Relaxed structures from a DFT study of a vacancy of Se beside a vacancy of Se in the same plane in free-standing monolayer InSe

They can include metastable forms and reference structures, such as a clean host or a free molecule. Learned potentials proposed many of the starting structures, and made any amorphous part.

A slab (In72Se70, charge -1, net moment 1 μB), relaxed in rev-vdW-DF2:
142
Lattice="24.2958 0 0 -12.1479 21.0408 0 0 0 21" pbc="T T F"
Se -0.001 2.317 7.645
Se -2.043 5.853 7.644
Se 20.22 2.322 7.773
Se 18.203 5.848 7.839
Se -4.046 9.392 7.838
Se -10.087 19.854 7.839
Se 10.116 19.854 7.841
Se 4.04 2.325 7.87
Se 8.091 2.346 7.946
Se 16.185 2.341 7.901
Se 1.985 5.821 7.867
Se -0.015 9.349 7.869
Se 16.183 9.355 7.917
Se 2.028 12.848 7.946
Se -6.074 12.87 7.916
Se -2.015 12.886 7.893
Se 14.164 12.854 7.946
Se -8.088 16.359 7.916
Se -4.033 16.375 7.921
Se 0.017 16.376 7.935
Se 12.144 16.351 7.918
Se -6.045 19.866 7.894
Se -2.007 19.881 7.935
Se 2.033 19.876 7.935
Se 6.07 19.859 7.902
Se 12.141 2.35 7.952
Se 6.037 5.845 7.962
Se 10.101 5.85 7.982
Se 14.161 5.854 7.951
Se 4.031 9.319 7.962
Se 8.076 9.339 7.988
Se 12.128 9.347 7.971
Se 6.068 12.837 7.982
Se 10.109 12.844 7.972
Se 4.056 16.353 7.953
Se 8.1 16.35 7.953
In -1.99 3.527 9.013
In 20.267 0.034 9.125
In 0.012 0.058 9.074
In 1.931 3.45 9.135
In 18.261 3.508 9.124
In -3.993 6.995 9.074
In -0.096 6.961 9.133
In 8.101 -0.002 9.213
In 12.162 0.007 9.23
In 16.218 0.012 9.202
In 6.021 3.484 9.21
In 14.186 3.507 9.225
In 3.954 6.959 9.232
In 16.232 7.006 9.194
In -6.054 10.511 9.173
In -2.024 10.527 9.159
In 1.979 10.486 9.209
In 14.174 10.514 9.233
In -8.094 14.03 9.217
In -4.038 14.03 9.198
In -0.001 14.03 9.213
In 12.143 14.031 9.234
In -6.066 17.542 9.199
In -2.013 17.541 9.219
In 2.037 17.543 9.23
In 6.081 17.545 9.226
In -10.122 17.556 9.174
In 10.134 17.567 9.196
In -8.092 21.038 9.161
In 10.109 3.501 9.25
In 8.054 6.993 9.268
In 12.141 7.006 9.259
In 6.034 10.492 9.268
In 10.104 10.509 9.267
In 4.037 14.018 9.251
In 8.089 14.025 9.26
In 20.353 0.114 11.931
In 0.122 0.394 11.913
In 18.375 3.543 11.93
In -1.631 3.731 11.923
In -3.647 6.924 11.913
In 4.052 0.007 11.97
In 8.099 0.006 12.02
In 12.18 0.015 12.036
In 16.265 0.039 12.008
In 1.558 3.198 11.955
In 5.947 3.484 12.015
In 14.233 3.515 12.031
In -0.5 6.765 11.953
In 3.819 6.881 12.042
In 16.327 7.007 12.002
In 1.941 10.422 12.014
In -6.035 10.485 11.978
In -2.018 10.519 11.969
In 14.184 10.51 12.039
In -8.088 14.033 12.023
In -4.036 14.025 12.005
In 0.005 14.025 12.02
In 12.145 14.043 12.04
In -6.069 17.547 12.006
In -2.009 17.543 12.026
In -10.135 17.585 11.979
In 2.054 17.554 12.037
In 6.112 17.582 12.032
In 10.182 17.65 12.003
In 10.102 3.5 12.057
In 8.022 6.982 12.075
In 12.167 7.001 12.067
In 6.008 10.47 12.076
In 10.1 10.507 12.074
In 4.033 14.012 12.057
In 8.097 14.05 12.068
Se 20.511 2.49 13.144
Se 3.856 2.341 13.221
Se 1.686 5.65 13.157
Se 18.461 5.882 13.185
Se -0.095 9.183 13.22
Se -4.007 9.282 13.217
Se -10.163 19.944 13.217
Se 10.275 20.061 13.187
Se 8.032 2.345 13.301
Se 12.179 2.358 13.317
Se 16.325 2.392 13.264
Se 5.947 5.813 13.313
Se 10.104 5.843 13.337
Se 14.259 5.86 13.3
Se 3.958 9.258 13.313
Se 12.153 9.35 13.341
Se 16.236 9.343 13.295
Se -6.055 12.835 13.28
Se -2.019 12.847 13.294
Se 1.997 12.797 13.301
Se 6.063 12.842 13.338
Se 10.125 12.864 13.342
Se 14.179 12.862 13.314
Se -8.109 16.393 13.281
Se -4.044 16.368 13.295
Se 0.022 16.372 13.311
Se 4.082 16.381 13.318
Se 8.155 16.432 13.302
Se 12.16 16.403 13.296
Se -6.081 19.883 13.295
Se -2.008 19.887 13.31
Se 2.084 19.906 13.309
Se 6.185 19.956 13.265
Se 8.063 9.331 13.356

A slab (In72Se70, charge -2), relaxed in rev-vdW-DF2:
142
Lattice="24.2958 0 0 -12.1479 21.0408 0 0 0 21" pbc="T T F"
Se -0.065 2.325 7.684
Se 20.232 2.329 7.711
Se -2.067 5.793 7.693
Se 18.203 5.846 7.794
Se -4.042 9.405 7.773
Se -10.073 19.85 7.769
Se 10.112 19.854 7.791
Se 4.013 2.33 7.868
Se 8.076 2.349 7.916
Se 16.184 2.345 7.862
Se 12.134 2.351 7.908
Se 1.968 5.813 7.879
Se 6.019 5.841 7.945
Se 10.091 5.85 7.943
Se 14.155 5.855 7.904
Se -0.025 9.324 7.869
Se 4.018 9.306 7.944
Se 12.124 9.345 7.925
Se 16.186 9.353 7.872
Se 2.023 12.834 7.915
Se 6.062 12.829 7.943
Se 10.106 12.841 7.925
Se -6.074 12.871 7.87
Se -2.012 12.88 7.864
Se 14.162 12.852 7.894
Se 4.053 16.347 7.908
Se 8.098 16.345 7.903
Se -8.087 16.359 7.869
Se -4.031 16.375 7.877
Se 0.018 16.374 7.895
Se 12.143 16.354 7.87
Se -6.049 19.872 7.863
Se -2.009 19.883 7.895
Se 2.033 19.877 7.892
Se 6.072 19.857 7.862
Se 8.067 9.334 7.952
In 0.023 0.041 9.07
In 20.277 0.065 9.071
In 1.873 3.434 9.142
In 18.294 3.5 9.07
In -4 7.013 9.075
In 16.242 6.995 9.147
In -6.039 10.502 9.122
In -2.038 10.512 9.133
In -10.122 17.573 9.12
In 10.13 17.583 9.145
In -8.114 21.032 9.132
In 8.097 0 9.178
In 12.164 0.009 9.186
In 16.226 0.017 9.157
In 6.001 3.48 9.194
In 10.102 3.499 9.21
In 14.186 3.508 9.177
In 22.252 3.491 9.237
In -0.136 6.922 9.152
In 3.934 6.948 9.233
In 8.042 6.987 9.234
In 12.14 7.003 9.213
In 1.965 10.471 9.193
In 6.022 10.486 9.234
In 10.1 10.508 9.221
In 14.178 10.512 9.181
In -8.094 14.03 9.166
In -4.039 14.028 9.154
In 0 14.027 9.178
In 4.032 14.014 9.209
In 8.085 14.026 9.213
In 12.143 14.036 9.181
In -6.068 17.542 9.154
In -2.013 17.541 9.176
In 2.04 17.544 9.186
In 6.082 17.546 9.177
In 4.049 0.001 11.946
In 20.36 0.134 11.884
In 0.169 0.414 11.907
In 18.395 3.541 11.883
In -3.609 6.957 11.913
In -6.027 10.49 11.929
In -2.023 10.519 11.948
In -10.128 17.591 11.928
In 8.104 0.007 11.984
In 12.186 0.018 11.993
In 16.276 0.045 11.964
In 1.549 3.164 11.974
In 5.95 3.48 11.999
In 10.105 3.5 12.016
In 14.233 3.518 11.982
In -0.54 6.772 11.983
In 3.803 6.872 12.044
In 8.019 6.98 12.041
In 12.17 7 12.021
In 16.343 7 11.955
In 1.939 10.428 11.999
In 6.005 10.469 12.041
In 10.1 10.507 12.027
In 14.188 10.509 11.987
In -8.088 14.034 11.971
In -4.037 14.027 11.962
In 0.009 14.029 11.984
In 4.034 14.016 12.016
In 12.145 14.047 11.987
In 8.098 14.054 12.02
In -6.068 17.545 11.961
In -2.006 17.545 11.984
In 2.059 17.559 11.993
In 6.113 17.581 11.982
In 10.184 17.668 11.953
In -1.571 3.77 12.206
Se 18.463 5.886 13.143
Se 10.28 20.062 13.14
Se 3.89 2.325 13.219
Se 16.316 2.4 13.212
Se 20.432 2.446 13.187
Se 1.692 5.652 13.163
Se -0.09 9.22 13.221
Se -4.025 9.325 13.213
Se 16.236 9.346 13.241
Se -6.061 12.844 13.232
Se -8.106 16.385 13.232
Se 12.162 16.402 13.24
Se -10.136 19.908 13.209
Se 6.186 19.944 13.214
Se 8.048 2.342 13.271
Se 12.18 2.359 13.275
Se 5.96 5.814 13.293
Se 10.109 5.844 13.296
Se 14.258 5.863 13.254
Se 3.965 9.269 13.293
Se 8.067 9.334 13.316
Se 12.154 9.352 13.292
Se 2.003 12.814 13.271
Se 6.066 12.847 13.295
Se -2.018 12.863 13.257
Se 10.126 12.865 13.292
Se 14.178 12.862 13.261
Se -4.04 16.371 13.253
Se 0.026 16.381 13.269
Se 4.084 16.383 13.274
Se 8.157 16.431 13.253
Se -6.068 19.875 13.256
Se -1.999 19.887 13.269
Se 2.088 19.909 13.263
